Relaxed structures from a DFT study of an adatom of Ti on free-standing monolayer 2H-MoTe2

They can include metastable forms and reference structures, such as a clean host or a free molecule. Learned potentials proposed many of the starting structures, and made any amorphous part.

A slab (Mo36Te72Ti, charge -1, net moment 1 μB), relaxed in HSE06:
109
Lattice="21.0747 0 0 -10.5374 18.2512 0 0 0 20" pbc="T T F"
Te 3.562 2.119 7.317
Te 10.465 14.165 7.335
Te 7.039 2.042 7.388
Te 10.546 2.03 7.38
Te 14.056 2.027 7.378
Te 17.576 2.003 7.402
Te -1.748 5.054 7.375
Te 1.771 5.105 7.362
Te 5.282 5.107 7.387
Te 8.792 5.082 7.37
Te 12.303 5.074 7.377
Te 15.817 5.058 7.393
Te -3.513 8.107 7.374
Te -0.001 8.104 7.386
Te 3.511 8.131 7.362
Te 7.024 8.124 7.371
Te 10.538 8.116 7.375
Te 14.049 8.12 7.379
Te -1.759 11.147 7.373
Te 5.248 11.147 7.367
Te 8.762 11.143 7.376
Te -5.273 11.162 7.377
Te 1.748 11.152 7.368
Te 12.273 11.172 7.396
Te -7.035 14.226 7.421
Te -3.486 14.181 7.351
Te 0.003 14.189 7.374
Te 3.499 14.187 7.37
Te 6.993 14.171 7.398
Te -5.232 17.237 7.383
Te -1.744 17.232 7.371
Te 1.752 17.231 7.369
Te 5.242 17.228 7.389
Te 8.711 17.18 7.355
Te 0.057 1.986 7.484
Te -8.749 17.265 7.522
Mo 7.071 0.004 9.164
Mo 14.025 0.001 9.167
Mo 3.684 0.212 9.179
Mo 12.307 3.046 9.163
Mo 15.809 3.021 9.177
Mo 1.897 3.134 9.178
Mo 5.286 3.083 9.171
Mo 8.798 3.064 9.161
Mo 19.299 3.064 9.184
Mo -3.495 6.085 9.167
Mo 0.001 6.069 9.169
Mo 3.506 6.134 9.164
Mo 7.047 6.112 9.161
Mo 10.544 6.089 9.161
Mo 14.054 6.089 9.164
Mo -5.263 9.128 9.162
Mo -1.763 9.124 9.161
Mo 1.764 9.133 9.16
Mo 5.258 9.132 9.159
Mo 8.777 9.124 9.163
Mo 12.285 9.128 9.164
Mo 6.995 12.13 9.166
Mo -3.503 12.169 9.162
Mo 0 12.159 9.159
Mo 3.499 12.163 9.161
Mo 10.483 12.176 9.178
Mo 14.052 12.157 9.168
Mo 12.144 15.074 9.185
Mo -5.176 15.186 9.171
Mo -1.747 15.196 9.161
Mo 1.757 15.203 9.161
Mo 5.231 15.197 9.173
Mo 8.754 15.168 9.188
Mo 10.341 18.139 9.209
Mo 0.01 18.242 9.16
Mo 6.994 18.217 9.19
Te -8.692 17.243 10.823
Te 0.064 2.045 10.872
Te 7.049 2.042 10.942
Te 10.544 2.029 10.941
Te 5.286 5.116 10.942
Te 12.3 5.075 10.948
Te 15.812 5.069 10.945
Te 0 8.113 10.939
Te 10.537 8.113 10.95
Te 14.051 8.12 10.946
Te -1.756 11.148 10.947
Te -5.267 11.158 10.949
Te 12.28 11.162 10.943
Te -7.02 14.206 10.927
Te 0.003 14.187 10.946
Te 14.043 2.026 10.959
Te 17.567 2.014 10.963
Te 3.574 2.126 11.035
Te -1.754 5.078 10.97
Te 1.779 5.125 10.977
Te 8.792 5.082 10.951
Te -3.513 8.114 10.951
Te 3.512 8.136 10.959
Te 7.022 8.124 10.95
Te 5.242 11.141 10.956
Te 8.754 11.132 10.961
Te 1.747 11.152 10.95
Te 6.974 14.147 10.951
Te -3.476 14.176 10.978
Te 3.488 14.18 10.959
Te 10.467 14.154 11.033
Te 8.643 17.14 11.043
Te -5.209 17.236 10.96
Te -1.738 17.23 10.951
Te 1.743 17.229 10.954
Te 5.21 17.223 10.961
Ti -10.49 18.224 12.683

A slab (Mo36Te72Ti, charge -2, net moment 2 μB), relaxed in r2SCAN+rVV10:
109
Lattice="21.2375 0 0 -10.6187 18.3922 0 0 0 20" pbc="T T F"
Te 17.623 2.082 7.29
Te 3.585 2.009 7.383
Te 7.089 2.032 7.429
Te 10.622 2.032 7.417
Te 14.153 2.048 7.435
Te 5.307 5.088 7.429
Te 8.849 5.102 7.414
Te 12.384 5.107 7.411
Te 15.918 5.107 7.43
Te -3.534 8.176 7.414
Te -0.005 8.207 7.384
Te 3.529 8.171 7.418
Te 7.074 8.172 7.42
Te 10.62 8.17 7.412
Te 14.167 8.17 7.415
Te -5.303 11.237 7.41
Te -1.775 11.243 7.417
Te 1.764 11.241 7.42
Te 5.305 11.246 7.416
Te 8.861 11.245 7.426
Te 12.401 11.229 7.422
Te -7.073 14.302 7.433
Te -3.541 14.304 7.417
Te -0.008 14.305 7.418
Te 3.507 14.29 7.387
Te 10.666 14.273 7.372
Te -5.31 17.364 7.439
Te -1.767 17.362 7.416
Te 1.77 17.361 7.418
Te -0.03 2.089 7.528
Te -1.767 5.101 7.475
Te 1.754 5.094 7.461
Te 7.081 14.323 7.459
Te -8.874 17.382 7.484
Te 5.318 17.368 7.477
Te 8.795 17.373 7.531
Mo 3.575 0.028 9.243
Mo 14.121 0.007 9.219
Mo 17.618 0.249 9.241
Mo 1.943 3.019 9.238
Mo 5.312 3.031 9.225
Mo 19.208 3.007 9.237
Mo 8.861 3.06 9.211
Mo 12.373 3.075 9.212
Mo 15.951 3.052 9.228
Mo 3.556 6.139 9.213
Mo 7.083 6.121 9.208
Mo 10.617 6.128 9.206
Mo 14.14 6.133 9.21
Mo 0.005 6.243 9.225
Mo 17.667 6.158 9.215
Mo -5.301 9.203 9.207
Mo -1.76 9.203 9.21
Mo 1.749 9.2 9.21
Mo 5.298 9.2 9.205
Mo 8.856 9.19 9.206
Mo 12.395 9.182 9.207
Mo -7.062 12.246 9.213
Mo 7.078 12.24 9.211
Mo -3.543 12.264 9.21
Mo -0.01 12.265 9.209
Mo 3.525 12.273 9.21
Mo 10.649 12.268 9.219
Mo 8.977 15.194 9.231
Mo -5.296 15.316 9.224
Mo -1.776 15.323 9.212
Mo 1.765 15.31 9.213
Mo 5.214 15.264 9.226
Mo 12.376 15.269 9.229
Mo -3.521 18.379 9.219
Mo -0.003 18.378 9.211
Mo -0.005 0.007 9.279
Te -0.027 2.185 10.95
Te 7.103 2.035 11.008
Te 10.622 2.033 11.004
Te 14.139 2.05 11.005
Te -1.782 5.131 10.976
Te 1.772 5.127 10.989
Te 5.315 5.102 11.001
Te 8.851 5.106 11.001
Te 12.38 5.111 11.006
Te 15.911 5.121 11.005
Te -3.538 8.184 11.007
Te -0.004 8.222 11.045
Te 3.534 8.179 10.999
Te 7.074 8.174 10.991
Te 10.62 8.17 10.999
Te 14.166 8.173 11
Te -5.3 11.232 11.008
Te -1.774 11.244 11.002
Te 1.763 11.241 10.998
Te 5.302 11.239 10.999
Te 8.856 11.233 10.997
Te 12.405 11.218 11.002
Te -7.06 14.28 11.011
Te -3.531 14.296 11.013
Te -0.009 14.301 11.004
Te 3.496 14.28 11.045
Te 7.068 14.293 10.986
Te -8.823 17.341 11.023
Te 8.738 17.324 10.952
Te -5.281 17.356 11.017
Te -1.76 17.36 11.012
Te 1.762 17.359 11.01
Te 5.288 17.365 10.981
Te 3.604 2.021 11.095
Te 10.669 14.252 11.088
Te 17.611 2.092 11.195
Ti 21.163 0.083 12.71

A slab (Mo36Te72Ti, charge -2, net moment 4 μB), relaxed in r2SCAN+rVV10:
109
Lattice="21.2375 0 0 -10.6187 18.3922 0 0 0 20" pbc="T T F"
Te 3.605 2.068 7.319
Te 7.079 2.047 7.436
Te 10.608 2.034 7.41
Te 14.137 2.035 7.417
Te 17.644 2.021 7.376
Te -1.773 5.1 7.445
Te 5.307 5.107 7.432
Te 8.842 5.109 7.412
Te 12.376 5.107 7.413
Te 15.916 5.094 7.424
Te -3.54 8.173 7.42
Te -0.005 8.193 7.395
Te 3.525 8.169 7.417
Te 7.061 8.173 7.422
Te 10.606 8.178 7.415
Te 14.15 8.179 7.417
Te -5.315 11.247 7.417
Te -1.772 11.239 7.418
Te 1.768 11.235 7.423
Te 5.297 11.236 7.418
Te 8.829 11.236 7.431
Te 12.364 11.254 7.435
Te -3.52 14.293 7.398
Te 0.004 14.298 7.414
Te 3.537 14.3 7.418
Te 7.073 14.306 7.449
Te 10.564 14.288 7.399
Te -5.297 17.362 7.45
Te -1.767 17.358 7.415
Te 1.762 17.359 7.412
Te 5.303 17.362 7.434
Te 0.012 2.073 7.544
Te 1.752 5.085 7.486
Te -7.087 14.325 7.463
Te 8.871 17.384 7.491
Te -8.797 17.374 7.553
Mo 17.653 0.04 9.228
Mo 3.668 0.193 9.241
Mo 1.995 2.992 9.249
Mo 15.909 3.034 9.217
Mo 19.282 3.044 9.232
Mo 5.288 3.059 9.23
Mo 8.862 3.073 9.209
Mo 12.368 3.06 9.205
Mo 7.084 6.132 9.213
Mo 10.608 6.132 9.205
Mo 14.142 6.129 9.204
Mo 17.673 6.135 9.211
Mo -0.034 6.218 9.228
Mo 3.558 6.153 9.221
Mo -5.313 9.201 9.205
Mo -1.758 9.202 9.21
Mo 1.754 9.192 9.215
Mo 5.289 9.2 9.214
Mo 8.833 9.188 9.213
Mo 12.373 9.194 9.209
Mo 7.053 12.246 9.224
Mo 14.156 12.245 9.216
Mo -3.533 12.269 9.21
Mo -0.001 12.261 9.21
Mo 3.535 12.262 9.215
Mo 10.578 12.274 9.232
Mo 12.275 15.193 9.249
Mo -5.232 15.29 9.229
Mo -1.764 15.307 9.21
Mo 1.769 15.318 9.21
Mo 5.288 15.316 9.227
Mo -3.506 18.388 9.216
Mo 0.001 18.383 9.206
Mo 3.515 18.384 9.211
Mo 8.848 15.288 9.257
Mo 10.61 18.385 9.299
Te 7.098 2.046 11
Te 10.613 2.034 11.002
Te 14.125 2.037 11.002
Te -0.008 2.158 10.966
Te -1.795 5.127 11.001
Te 1.766 5.117 10.98
Te 5.317 5.119 11.011
Te 8.849 5.109 11.005
Te 12.377 5.107 10.995
Te 15.908 5.103 10.995
Te -3.546 8.178 10.996
Te -0.009 8.21 11.041
Te 3.527 8.178 11.014
Te 7.062 8.171 11.004
Te 10.609 8.171 11.002
Te 14.153 8.175 10.994
Te -5.309 11.237 11.002
Te -1.772 11.24 11.001
Te 1.764 11.238 11.003
Te 5.288 11.229 11.016
Te 8.823 11.219 11.015
Te 12.376 11.237 11.002
Te -7.059 14.289 10.999
Te -3.503 14.283 11.034
Te 0.004 14.298 11.005
Te 3.522 14.296 11.016
Te 7.045 14.281 11.023
Te -8.691 17.31 10.988
Te -5.259 17.357 11.008
Te -1.757 17.357 11.005
Te 1.756 17.36 11.005
Te 5.274 17.366 11.01
Te 8.785 17.357 11.048
Te 17.621 2.03 11.083
Te 10.566 14.261 11.101
Te 3.627 2.073 11.175
Ti -10.516 18.389 12.681

A slab (Mo36Te72Ti, charge -2, net moment 2 μB), relaxed in r2SCAN+rVV10:
109
Lattice="21.2375 0 0 -10.6187 18.3922 0 0 0 20" pbc="T T F"
Te 3.6 2.089 7.283
Te -3.486 14.278 7.346
Te 7.08 2.042 7.409
Te 10.609 2.033 7.397
Te 14.143 2.037 7.405
Te 17.654 2.017 7.367
Te -1.762 5.102 7.436
Te 1.769 5.108 7.445
Te 5.318 5.106 7.417
Te 8.851 5.109 7.393
Te 12.385 5.108 7.393
Te 15.926 5.095 7.412
Te -3.534 8.175 7.399
Te 0.007 8.196 7.377
Te 3.538 8.175 7.397
Te 7.072 8.173 7.393
Te 10.617 8.177 7.395
Te 14.16 8.184 7.404
Te -1.758 11.236 7.404
Te 1.78 11.239 7.396
Te 5.306 11.236 7.394
Te 8.838 11.232 7.412
Te -5.305 11.259 7.402
Te 12.377 11.259 7.41
Te 0.016 14.3 7.399
Te 3.546 14.301 7.398
Te 7.074 14.303 7.418
Te 10.554 14.275 7.352
Te -1.775 17.355 7.4
Te 1.767 17.362 7.393
Te 5.313 17.368 7.421
Te 0.025 2.092 7.516
Te -7.088 14.356 7.476
Te -8.806 17.367 7.502
Te -5.34 17.361 7.477
Te 8.879 17.382 7.47
Mo 7.113 0.01 9.198
Mo 17.67 0.034 9.22
Mo 3.574 0.248 9.225
Mo 2.005 3.038 9.225
Mo 5.288 3.048 9.209
Mo 15.917 3.035 9.204
Mo 19.297 3.038 9.22
Mo 8.855 3.073 9.19
Mo 12.373 3.065 9.189
Mo 7.096 6.139 9.191
Mo 10.619 6.131 9.186
Mo 14.148 6.129 9.189
Mo 17.682 6.142 9.196
Mo -0.003 6.217 9.207
Mo 3.563 6.156 9.199
Mo -5.298 9.208 9.188
Mo -1.75 9.193 9.192
Mo 1.766 9.203 9.193
Mo 5.307 9.2 9.19
Mo 8.839 9.181 9.19
Mo 12.377 9.202 9.19
Mo 7.059 12.249 9.199
Mo 14.157 12.245 9.197
Mo -3.513 12.279 9.193
Mo 0.02 12.259 9.19
Mo 3.544 12.26 9.192
Mo 10.589 12.28 9.207
Mo -5.151 15.243 9.21
Mo 12.205 15.213 9.225
Mo -1.761 15.295 9.193
Mo 1.784 15.323 9.191
Mo 5.299 15.316 9.205
Mo 8.853 15.27 9.226
Mo 0.002 18.377 9.189
Mo 3.52 18.385 9.196
Mo 0.017 0.002 9.263
Te 0.022 2.168 10.927
Te -7.066 14.322 10.945
Te -8.73 17.324 10.932
Te -5.301 17.359 10.944
Te 7.096 2.044 10.989
Te 10.611 2.033 10.98
Te 14.128 2.039 10.987
Te -1.777 5.133 10.98
Te 1.783 5.141 10.976
Te 5.328 5.119 10.982
Te 8.855 5.111 10.985
Te 12.383 5.11 10.981
Te 15.916 5.107 10.98
Te -3.538 8.183 10.984
Te 0.006 8.211 11.018
Te 3.541 8.185 10.989
Te 7.073 8.172 10.987
Te 10.617 8.173 10.982
Te 14.16 8.183 10.972
Te -5.3 11.25 10.982
Te -1.756 11.236 10.979
Te 1.778 11.241 10.987
Te 5.299 11.229 10.992
Te 8.832 11.217 10.985
Te 12.384 11.244 10.986
Te 0.018 14.298 10.983
Te 3.534 14.295 10.994
Te 7.05 14.279 11.002
Te 8.813 17.348 10.999
Te -1.764 17.354 10.985
Te 1.759 17.361 10.989
Te 5.281 17.363 10.993
Te 17.629 2.031 11.07
Te 10.552 14.247 11.096
Te -3.47 14.269 11.051
Te 3.62 2.102 11.169
Ti 0.114 0.051 12.717

A slab (Mo36Te72Ti, charge -2, net moment 6 μB), relaxed in r2SCAN+rVV10:
109
Lattice="21.2375 0 0 -10.6187 18.3922 0 0 0 20" pbc="T T F"
Te 17.646 2.072 7.342
Te 3.582 2.02 7.385
Te 7.092 2.033 7.422
Te 10.626 2.034 7.417
Te 14.161 2.047 7.439
Te 1.767 5.114 7.432
Te 5.313 5.092 7.423
Te 8.854 5.103 7.411
Te 12.392 5.106 7.413
Te 15.925 5.105 7.435
Te -3.534 8.178 7.415
Te -0.004 8.196 7.398
Te 3.533 8.178 7.41
Te 7.079 8.174 7.406
Te 10.626 8.172 7.41
Te 14.17 8.172 7.415
Te -5.304 11.243 7.415
Te -1.776 11.245 7.418
Te 1.761 11.245 7.412
Te 5.303 11.243 7.41
Te 8.864 11.244 7.421
Te 12.405 11.233 7.415
Te -7.082 14.314 7.438
Te -3.546 14.31 7.421
Te -0.008 14.307 7.419
Te 3.518 14.298 7.399
Te 7.071 14.304 7.429
Te 10.659 14.281 7.381
Te -5.318 17.371 7.443
Te -1.77 17.364 7.417
Te 1.768 17.364 7.417
Te -0.018 2.09 7.538
Te -1.764 5.106 7.468
Te -8.891 17.399 7.502
Te 5.31 17.366 7.464
Te 8.796 17.368 7.539
Mo 3.57 0.044 9.243
Mo 14.124 0 9.221
Mo 5.321 3.036 9.218
Mo 1.942 3.073 9.224
Mo 8.861 3.06 9.208
Mo 12.378 3.072 9.213
Mo 15.947 3.058 9.236
Mo 3.553 6.144 9.204
Mo 7.088 6.131 9.2
Mo 10.623 6.129 9.203
Mo 14.148 6.136 9.212
Mo 0.02 6.209 9.224
Mo 17.676 6.159 9.219
Mo -5.301 9.204 9.208
Mo -1.762 9.205 9.21
Mo 1.754 9.207 9.204
Mo 5.308 9.197 9.197
Mo 8.853 9.188 9.198
Mo 12.4 9.189 9.205
Mo 7.074 12.245 9.203
Mo -7.067 12.251 9.214
Mo -3.541 12.268 9.212
Mo -0.007 12.265 9.208
Mo 3.523 12.269 9.204
Mo 10.653 12.265 9.213
Mo 8.923 15.178 9.22
Mo -5.302 15.322 9.229
Mo -1.776 15.325 9.214
Mo 1.765 15.316 9.212
Mo 5.253 15.274 9.223
Mo 12.365 15.282 9.235
Mo -3.524 18.385 9.218
Mo -0.002 18.382 9.211
Mo 21.207 0.018 9.296
Mo 17.606 0.183 9.253
Mo 19.266 3.042 9.252
Te 7.102 2.04 11.007
Te 10.621 2.036 11.004
Te 14.141 2.047 11.008
Te -0.005 2.218 11.004
Te -1.776 5.148 10.995
Te 1.789 5.144 11.002
Te 5.32 5.109 10.99
Te 8.852 5.109 10.994
Te 12.383 5.113 11.005
Te 15.916 5.124 11.01
Te -3.537 8.189 11.009
Te 0.002 8.213 11.028
Te 3.54 8.184 10.991
Te 7.078 8.176 10.989
Te 10.621 8.173 10.992
Te 14.166 8.177 11.001
Te -5.301 11.237 11.007
Te -1.772 11.246 11.002
Te 1.765 11.243 10.998
Te 5.303 11.235 10.991
Te 8.856 11.232 10.987
Te 12.403 11.222 11.004
Te -7.071 14.287 11.013
Te -3.534 14.301 11.015
Te -0.006 14.302 11.003
Te 3.509 14.284 11.026
Te 7.058 14.272 11.002
Te 8.712 17.295 10.981
Te -8.823 17.351 11.043
Te -5.288 17.369 11.018
Te -1.762 17.364 11.011
Te 1.758 17.36 11.011
Te 5.27 17.354 11
Te 3.598 2.043 11.082
Te 10.647 14.256 11.072
Te 17.632 2.08 11.165
Ti 21.114 0.081 12.657

A slab (Mo36Te72Ti), relaxed in r2SCAN+rVV10:
109
Lattice="21.2375 0 0 -10.6187 18.3922 0 0 0 20" pbc="T T F"
Te -1.774 5.24 8.127
Te 1.779 5.28 8.108
Te -5.126 17.278 8.093
Te 5.135 17.283 8.105
Te 8.659 17.258 8.067
Te 7.086 2.028 8.207
Te 10.626 2.042 8.2
Te 14.162 2.022 8.211
Te -0.005 2.199 8.16
Te 5.308 5.103 8.205
Te 8.854 5.105 8.216
Te 12.399 5.103 8.216
Te 15.941 5.094 8.21
Te -3.564 8.196 8.212
Te -0.008 8.224 8.206
Te 3.563 8.204 8.211
Te 7.095 8.176 8.206
Te 10.624 8.174 8.2
Te 14.149 8.171 8.206
Te -5.309 11.231 8.192
Te -1.767 11.231 8.195
Te 1.761 11.232 8.199
Te 5.302 11.232 8.189
Te 8.852 11.247 8.207
Te 12.381 11.255 8.22
Te -3.486 14.248 8.193
Te -7.02 14.295 8.227
Te -0.001 14.274 8.191
Te 3.486 14.253 8.192
Te 7.021 14.283 8.243
Te 10.606 14.342 8.187
Te -8.714 17.303 8.186
Te -1.732 17.345 8.211
Te 1.732 17.341 8.207
Te 3.491 1.991 8.299
Te 17.759 1.963 8.328
Mo 10.62 0.002 10.002
Ti 19.864 0.591 10
Mo 1.513 0.861 9.998
Mo 8.855 3.047 10.001
Mo 12.389 3.049 10.003
Mo 5.335 3.068 9.999
Mo 15.919 3.054 10.003
Mo -1.718 3.356 10.002
Mo 1.713 3.434 10
Mo 7.07 6.131 10
Mo 10.625 6.136 10.001
Mo 14.175 6.131 10.003
Mo -3.525 6.153 10.003
Mo -0.001 6.183 10.001
Mo 3.538 6.151 10
Mo -1.782 9.215 10.002
Mo 1.773 9.209 10.001
Mo 5.33 9.212 10
Mo 8.864 9.195 10
Mo 12.381 9.193 10.001
Mo 15.907 9.21 10.002
Mo -7.05 12.248 10
Mo -3.53 12.226 10.001
Mo -0.005 12.248 10.001
Mo 3.527 12.229 10.001
Mo 7.052 12.221 10
Mo 10.603 12.305 9.999
Mo -5.191 15.322 9.999
Mo -1.746 15.284 10.001
Mo 1.74 15.285 10.001
Mo 5.189 15.316 10.001
Mo 8.829 15.31 9.999
Mo 12.396 15.267 9.998
Mo -6.764 18.106 9.998
Mo 6.802 18.108 10.001
Mo 3.495 18.349 10.002
Mo -3.511 18.36 10
Te 3.492 1.99 11.699
Te 17.76 1.962 11.675
Te 7.085 2.028 11.793
Te 10.625 2.042 11.803
Te 14.162 2.022 11.794
Te -0.003 2.197 11.841
Te 5.308 5.102 11.794
Te 8.853 5.105 11.786
Te 12.398 5.103 11.789
Te 15.941 5.094 11.795
Te -3.564 8.197 11.792
Te -0.007 8.224 11.797
Te 3.564 8.204 11.789
Te 7.095 8.176 11.794
Te 10.624 8.175 11.802
Te 14.149 8.173 11.798
Te -5.309 11.232 11.809
Te -1.768 11.232 11.808
Te 1.762 11.232 11.804
Te 5.303 11.232 11.812
Te 8.853 11.247 11.792
Te 12.38 11.256 11.78
Te -3.488 14.248 11.808
Te -7.021 14.296 11.771
Te -0.002 14.274 11.812
Te 3.486 14.252 11.81
Te 7.022 14.283 11.757
Te 10.607 14.342 11.811
Te -8.715 17.302 11.81
Te -1.733 17.345 11.791
Te 1.731 17.341 11.797
Te -1.772 5.24 11.877
Te 1.78 5.279 11.893
Te -5.127 17.278 11.905
Te 5.136 17.282 11.897
Te 8.661 17.258 11.933

A slab (Mo36Te72Ti), relaxed in HSE06:
109
Lattice="21.0747 0 0 -10.5374 18.2512 0 0 0 20" pbc="T T F"
Te -1.759 5.212 8.138
Te 1.765 5.252 8.118
Te -5.081 17.149 8.103
Te 8.584 17.137 8.066
Te 5.088 17.156 8.115
Te 7.037 2.021 8.216
Te 10.545 2.035 8.207
Te 14.048 2.016 8.215
Te 0.001 2.193 8.169
Te 5.269 5.075 8.214
Te 8.786 5.076 8.225
Te 12.303 5.074 8.226
Te 15.817 5.065 8.217
Te -3.538 8.143 8.221
Te 7.04 8.124 8.217
Te 10.542 8.12 8.207
Te 14.04 8.118 8.214
Te -0.009 8.172 8.212
Te 3.536 8.151 8.22
Te -5.27 11.153 8.199
Te -1.756 11.153 8.204
Te 1.747 11.153 8.21
Te 5.261 11.155 8.195
Te 8.782 11.168 8.215
Te 12.284 11.177 8.232
Te -3.458 14.144 8.2
Te 3.454 14.149 8.196
Te -6.967 14.196 8.241
Te -0.004 14.171 8.197
Te 10.525 14.236 8.191
Te -8.64 17.18 8.201
Te -1.718 17.219 8.221
Te 1.717 17.215 8.218
Te 3.473 1.986 8.31
Te 17.617 1.957 8.341
Te 6.97 14.188 8.263
Mo 10.538 0.012 10.003
Ti 19.72 0.58 9.999
Mo 1.509 0.87 10
Mo 8.79 3.033 10.003
Mo 12.292 3.033 10.003
Mo 15.785 3.041 10.003
Mo 5.305 3.057 10.002
Mo -1.702 3.339 10.002
Mo 1.703 3.42 10.002
Mo -3.502 6.115 10.003
Mo 3.514 6.114 10.003
Mo 7.015 6.094 10.003
Mo 10.542 6.1 10.003
Mo 14.067 6.094 10.004
Mo -0.001 6.151 10.003
Mo 1.758 9.145 10.003
Mo 8.799 9.133 10.002
Mo 12.283 9.129 10.003
Mo 15.784 9.15 10.003
Mo -1.768 9.153 10.003
Mo 5.287 9.153 10.002
Mo -3.506 12.139 10.003
Mo 3.502 12.144 10.002
Mo 6.997 12.131 10.001
Mo -6.994 12.161 10.002
Mo -0.008 12.163 10.003
Mo 10.516 12.221 10.001
Mo -5.143 15.211 10.002
Mo -1.731 15.171 10.002
Mo 1.723 15.17 10.002
Mo 5.135 15.206 10.001
Mo 8.779 15.213 10
Mo 12.289 15.158 10
Mo -6.705 17.972 10.001
Mo 6.751 17.969 10.001
Mo -3.482 18.229 10.002
Mo 3.465 18.223 10.003
Te 3.473 1.984 11.692
Te 17.617 1.956 11.662
Te 6.971 14.188 11.739
Te 7.037 2.021 11.789
Te 10.544 2.034 11.799
Te 14.049 2.016 11.791
Te 0 2.19 11.833
Te 5.269 5.074 11.791
Te 8.785 5.076 11.781
Te 12.303 5.074 11.781
Te 15.817 5.064 11.789
Te -3.538 8.143 11.786
Te 7.04 8.124 11.788
Te 10.542 8.12 11.799
Te 14.039 8.119 11.792
Te -0.008 8.172 11.794
Te 3.537 8.151 11.785
Te -5.27 11.154 11.806
Te -1.756 11.154 11.802
Te 1.748 11.154 11.796
Te 5.262 11.155 11.809
Te 8.782 11.169 11.788
Te 12.283 11.178 11.772
Te -3.459 14.145 11.804
Te 3.455 14.149 11.808
Te -6.968 14.196 11.761
Te -0.003 14.171 11.808
Te 10.525 14.237 11.811
Te -8.641 17.18 11.8
Te -1.719 17.219 11.784
Te 1.717 17.215 11.788
Te -1.759 5.211 11.868
Te 1.766 5.251 11.887
Te -5.082 17.149 11.9
Te 8.586 17.138 11.934
Te 5.09 17.156 11.889

A slab (Mo36Te72Ti, charge +2, net moment 2 μB), relaxed in HSE06:
109
Lattice="21.0747 0 0 -10.5374 18.2512 0 0 0 20" pbc="T T F"
Te 10.537 2.033 7.344
Te 8.783 5.071 7.343
Te 12.291 5.071 7.343
Te -3.517 8.109 7.346
Te 3.517 8.109 7.346
Te 7.029 8.109 7.345
Te 10.537 8.109 7.343
Te 14.045 8.109 7.345
Te -5.273 11.151 7.346
Te -1.759 11.152 7.345
Te 1.759 11.152 7.345
Te 5.273 11.151 7.346
Te 0 14.199 7.345
Te -1.756 17.242 7.346
Te 1.756 17.242 7.346
Te 0 2.024 7.443
Te 3.52 2.032 7.38
Te 7.025 2.034 7.36
Te 14.049 2.034 7.36
Te 17.555 2.032 7.38
Te -1.765 5.06 7.374
Te 1.765 5.06 7.374
Te 5.274 5.067 7.36
Te 15.801 5.067 7.36
Te 0 8.097 7.358
Te 8.786 11.15 7.36
Te 12.289 11.15 7.36
Te -7.038 14.192 7.374
Te -3.525 14.203 7.358
Te 3.525 14.203 7.358
Te 7.038 14.192 7.374
Te 10.537 14.187 7.38
Te -8.785 17.239 7.443
Te 8.785 17.239 7.443
Te -5.273 17.25 7.374
Te 5.273 17.25 7.374
Mo 7.036 0.004 9.15
Mo 10.537 0.004 9.136
Mo 14.038 0.004 9.15
Mo 8.786 3.048 9.139
Mo 12.288 3.048 9.139
Mo 7.033 6.085 9.139
Mo 10.537 6.084 9.134
Mo 14.042 6.085 9.139
Mo -1.762 9.123 9.137
Mo 1.762 9.122 9.137
Mo 5.272 9.123 9.136
Mo 8.784 9.118 9.139
Mo 12.29 9.118 9.139
Mo 15.802 9.124 9.136
Mo -3.518 12.164 9.136
Mo 0 12.168 9.131
Mo 3.518 12.164 9.137
Mo 14.052 12.155 9.15
Mo -1.756 15.216 9.136
Mo 1.756 15.216 9.136
Mo 0 0 9.243
Mo 3.545 0.03 9.194
Mo 17.53 0.03 9.195
Mo 5.274 3.045 9.165
Mo 15.8 3.045 9.164
Mo 1.798 3.054 9.195
Mo 19.276 3.054 9.195
Mo 0 6.068 9.159
Mo 3.522 6.092 9.15
Mo 17.553 6.092 9.15
Mo 7.022 12.155 9.15
Mo 10.537 12.161 9.164
Mo -5.283 15.217 9.159
Mo 5.282 15.217 9.159
Mo 8.792 15.166 9.195
Mo 12.283 15.166 9.194
Te 7.051 2.035 10.939
Te 10.537 2.031 10.928
Te 14.024 2.035 10.939
Te 0 2.12 10.941
Te 5.287 5.089 10.939
Te 8.788 5.074 10.929
Te 12.286 5.074 10.929
Te 15.787 5.089 10.939
Te -3.519 8.126 10.932
Te 0 8.121 10.928
Te 3.519 8.126 10.932
Te 7.027 8.11 10.928
Te 10.537 8.103 10.929
Te 14.047 8.11 10.928
Te -5.26 11.141 10.932
Te 5.26 11.141 10.932
Te 8.774 11.128 10.939
Te 12.301 11.128 10.939
Te -1.755 11.155 10.922
Te 1.754 11.155 10.922
Te -3.505 14.191 10.927
Te 0 14.193 10.922
Te 3.504 14.191 10.927
Te -8.702 17.191 10.94
Te -1.741 17.236 10.932
Te 1.741 17.236 10.932
Te 8.702 17.191 10.941
Te 3.557 2.053 10.985
Te 17.518 2.054 10.985
Te -1.78 5.115 10.957
Te 1.779 5.114 10.957
Te 10.537 14.144 10.985
Te -6.998 14.153 10.957
Te 6.998 14.153 10.957
Te -5.218 17.235 10.957
Te 5.218 17.235 10.957
Ti 0.001 0 12.657
